Relaxed structures: Pnma NdBO3(011) on P42/mnm TiO2(101)

1 cell of NdBO3(011) on 2 of TiO2(101), with [100] along [10-1]; the film is strained by −3.6% and −4.2% in the plane and +3.0% along its normal. The learned potential PET-MAD placed the film on the substrate, for up to three pairs of terminations. DFT then relaxed up to 6 Å on each side of the interface, with the rest of the substrate held and the rest of the film rigid, and the same atoms of each slab alone.

The interface (20 B, 20 Nd, 124 O and 32 Ti atoms), relaxed in r2SCAN+rVV10:
196
Lattice="0 5.4581 0 -9.175 0 0 0 0 56" pbc="T T F"
O -8.214 1.795 7.144
O -3.626 1.795 7.144
O -7.845 4.523 7.145
O -3.257 4.523 7.145
Ti -8.947 0.342 7.949
Ti -4.359 0.342 7.949
Ti -7.109 3.07 7.949
Ti -2.522 3.07 7.949
O -5.978 1.435 8.589
O -1.391 1.435 8.589
O -5.492 4.165 8.59
O -0.904 4.165 8.59
O -8.252 0.213 9.622
O -3.664 0.213 9.622
O -7.805 2.943 9.622
O -3.218 2.943 9.622
Ti -6.774 1.361 10.302
Ti -2.187 1.361 10.302
Ti -4.694 4.089 10.3
Ti -0.107 4.089 10.3
O -5.501 2.569 11.091
O -0.913 2.569 11.091
O -5.969 5.298 11.091
O -1.381 5.298 11.091
O -7.771 1.347 12.059
O -3.183 1.347 12.059
O -8.284 4.076 12.061
O -3.697 4.076 12.061
Ti -4.588 2.554 12.827
Ti 0 2.554 12.827
Ti -6.881 5.283 12.827
Ti -2.294 5.283 12.827
O -5.485 0.998 13.584
O -0.898 0.998 13.584
O -5.983 3.727 13.584
O -1.396 3.727 13.584
O -8.277 2.507 14.557
O -3.689 2.507 14.557
O -7.779 5.237 14.557
O -3.192 5.237 14.557
Ti -4.588 0.952 15.313
Ti 0 0.952 15.313
Ti -6.881 3.681 15.313
Ti -2.294 3.681 15.313
O -5.983 2.125 16.069
O -1.396 2.125 16.069
O -5.485 4.854 16.069
O -0.898 4.854 16.069
O -8.277 0.905 17.042
O -3.689 0.905 17.042
O -7.779 3.634 17.042
O -3.192 3.634 17.042
Ti -6.881 2.078 17.799
Ti -2.294 2.078 17.799
Ti -4.588 4.807 17.799
Ti 0 4.807 17.799
O -5.983 0.522 18.555
O -1.396 0.522 18.555
O -5.485 3.251 18.555
O -0.898 3.251 18.555
O -7.779 2.032 19.528
O -3.192 2.032 19.528
O -8.277 4.761 19.528
O -3.689 4.761 19.528
Ti -6.881 0.476 20.284
Ti -2.294 0.476 20.284
Ti -4.588 3.205 20.284
Ti 0 3.205 20.284
O -5.477 1.657 21.04
O -0.898 1.654 21.048
O -6.011 4.393 21.047
O -1.408 4.397 21.058
O -7.796 0.466 22.011
O -3.201 0.458 22.013
O -8.302 3.176 22.021
O -3.701 3.188 22.021
Ti -9.17 1.545 22.822
Ti -4.506 1.673 22.756
Ti -7.028 4.37 22.767
Ti -2.282 4.47 22.828
O -6.011 2.779 23.445
O -5.507 0.04 23.495
O -0.897 0.056 23.539
O -1.407 2.791 23.458
O -8.278 1.601 24.523
O -3.693 1.591 24.488
O -7.783 4.323 24.521
O -3.185 4.324 24.538
Ti -6.797 2.655 25.061
Ti -2.19 2.654 25.073
Ti -4.79 5.355 25.146
Ti -0.024 5.407 25.579
O -5.849 1.295 25.915
O -1.349 1.254 25.906
O -5.561 3.919 25.929
O -0.943 3.874 25.98
O -8.402 0.402 27.201
O -2.993 1.911 27.923
Nd -5.277 2.502 27.924
O -7.586 3.154 27.949
Nd -0.673 2.449 28.009
B -7.729 0.523 28.443
O -4.195 4.527 28.405
O -6.402 0.449 28.568
O -1.762 4.506 28.615
B -3.035 4.445 29.067
B -3.001 1.739 29.275
B -7.553 3.32 29.307
O -8.493 0.861 29.54
O -4.175 1.67 29.968
O -1.858 1.798 30.026
O -6.396 3.174 30.033
O -8.686 3.513 30.038
O -3.18 4.38 30.494
Nd -5.377 5.242 30.587
Nd -0.953 5.174 30.753
Nd -7.832 2.473 32.092
Nd -3.262 2.566 32.089
O -5.522 1.603 32.271
O -0.927 3.3 32.294
O -2.294 0.548 32.796
O -4.51 4.385 32.849
O -6.868 4.502 32.761
O -9.119 0.543 32.872
B -1.147 0.655 33.501
B -5.705 4.425 33.486
B -5.519 1.689 33.648
B -0.961 3.376 33.662
O -6.721 1.797 34.279
O -2.154 3.423 34.303
O -4.383 1.763 34.373
O -9.006 3.214 34.392
O -1.175 0.697 34.882
O -5.736 4.461 34.868
Nd -8.019 5.319 35.047
Nd -3.421 5.215 35.086
Nd -1.222 2.486 36.506
Nd -5.817 2.589 36.47
O -8.064 1.649 36.674
O -3.504 3.34 36.686
O -4.854 0.583 37.178
O -0.231 4.583 37.159
O -2.516 0.543 37.278
O -7.082 4.385 37.255
B -3.719 0.655 37.907
B -8.277 4.425 37.892
B -8.091 1.689 38.054
B -3.532 3.376 38.068
O -0.118 1.797 38.685
O -4.726 3.423 38.709
O -6.955 1.763 38.779
O -2.402 3.214 38.798
O -3.746 0.697 39.288
O -8.308 4.461 39.274
Nd -5.993 5.215 39.492
Nd -1.416 5.319 39.453
Nd -3.793 2.486 40.912
Nd -8.389 2.589 40.876
O -1.461 1.649 41.08
O -6.076 3.34 41.092
O -7.426 0.583 41.584
O -2.802 4.583 41.565
O -5.087 0.543 41.684
O -0.478 4.385 41.66
B -6.29 0.655 42.313
B -1.673 4.425 42.298
B -1.488 1.689 42.46
B -6.104 3.376 42.474
O -2.69 1.797 43.091
O -7.297 3.423 43.115
O -0.351 1.763 43.185
O -4.974 3.214 43.204
O -6.311 0.681 43.694
O -1.712 4.446 43.681
Nd -3.976 5.344 43.907
Nd -8.56 5.207 43.955
Nd -6.332 2.519 45.385
Nd -1.743 2.567 45.382
O -4.019 1.696 45.579
O -8.614 3.364 45.603
O -5.311 4.556 46.14
O -0.724 0.535 46.167
O -7.563 0.626 46.226
O -2.974 4.457 46.202
B -8.753 0.639 46.904
B -4.166 4.449 46.876
B -4.043 1.699 46.992
B -8.635 3.377 47.016
O -2.854 1.727 47.63
O -5.265 1.753 47.571
O -0.683 3.334 47.594
O -7.444 3.363 47.653
O -4.179 4.524 48.248
Nd -1.852 5.199 48.23
Nd -6.433 5.346 48.232
O -8.764 0.559 48.275

The strained slab of Pnma NdBO3(011) alone (20 B, 20 Nd and 60 O atoms), relaxed in r2SCAN+rVV10:
100
Lattice="0 5.4581 0 -9.175 0 0 0 0 33.6" pbc="T T F"
O -2.913 1.882 6.639
O -7.501 3.318 6.651
Nd -5.239 2.537 6.78
Nd -0.647 2.663 6.778
O -8.823 0.67 7.277
O -6.407 0.657 7.342
O -4.236 4.531 7.261
O -1.816 4.544 7.321
B -7.633 0.708 7.915
B -3.042 4.5 7.893
B -2.918 1.77 8.004
B -7.508 3.431 8.018
O -4.099 1.769 8.701
O -1.771 1.865 8.748
O -8.69 3.438 8.71
O -6.361 3.335 8.76
O -7.662 0.73 9.321
O -3.068 4.487 9.299
Nd -0.763 5.3 9.479
Nd -5.347 5.357 9.475
Nd -7.71 2.522 10.932
Nd -3.119 2.68 10.897
O -5.368 1.734 11.09
O -0.795 3.433 11.101
O -2.153 0.658 11.59
O -6.727 4.584 11.588
O -8.988 0.632 11.691
O -4.379 4.474 11.667
B -1.016 0.744 12.32
B -5.574 4.513 12.305
B -5.389 1.778 12.466
B -0.83 3.465 12.481
O -6.59 1.885 13.098
O -2.023 3.512 13.122
O -4.252 1.852 13.192
O -8.875 3.303 13.211
O -1.044 0.786 13.7
O -5.606 4.55 13.687
Nd -3.291 5.304 13.904
Nd -7.888 5.407 13.866
Nd -1.091 2.574 15.325
Nd -5.687 2.678 15.289
O -7.934 1.737 15.492
O -3.374 3.429 15.505
O -4.723 0.672 15.997
O -0.1 4.672 15.977
O -2.385 0.632 16.096
O -6.951 4.474 16.073
B -3.588 0.744 16.726
B -8.146 4.513 16.711
B -7.96 1.778 16.872
B -3.401 3.465 16.887
O -9.162 1.885 17.503
O -4.595 3.512 17.528
O -6.824 1.852 17.598
O -2.272 3.303 17.617
O -3.615 0.786 18.106
O -8.177 4.55 18.093
Nd -5.862 5.304 18.31
Nd -1.285 5.407 18.272
Nd -3.662 2.574 19.731
Nd -8.258 2.678 19.695
O -1.33 1.737 19.898
O -5.945 3.429 19.911
O -7.295 0.672 20.403
O -2.671 4.672 20.383
O -4.957 0.632 20.503
O -0.348 4.474 20.479
B -6.159 0.744 21.132
B -1.543 4.513 21.117
B -1.357 1.778 21.278
B -5.973 3.465 21.293
O -2.559 1.885 21.91
O -7.166 3.512 21.934
O -0.22 1.852 22.004
O -4.843 3.303 22.023
O -6.18 0.77 22.513
O -1.582 4.535 22.5
Nd -3.846 5.433 22.726
Nd -8.429 5.296 22.774
Nd -6.201 2.607 24.204
Nd -1.612 2.656 24.201
O -3.888 1.785 24.398
O -8.483 3.452 24.422
O -0.593 0.624 24.986
O -7.433 0.715 25.045
O -2.844 4.546 25.021
O -5.18 4.645 24.958
B -8.623 0.728 25.723
B -4.035 4.538 25.695
B -3.912 1.788 25.811
B -8.504 3.465 25.835
O -5.135 1.841 26.39
O -2.723 1.815 26.449
O -0.552 3.423 26.413
O -7.314 3.451 26.472
Nd -1.721 5.288 27.049
O -8.633 0.648 27.094
O -4.048 4.613 27.067
Nd -6.303 5.435 27.05
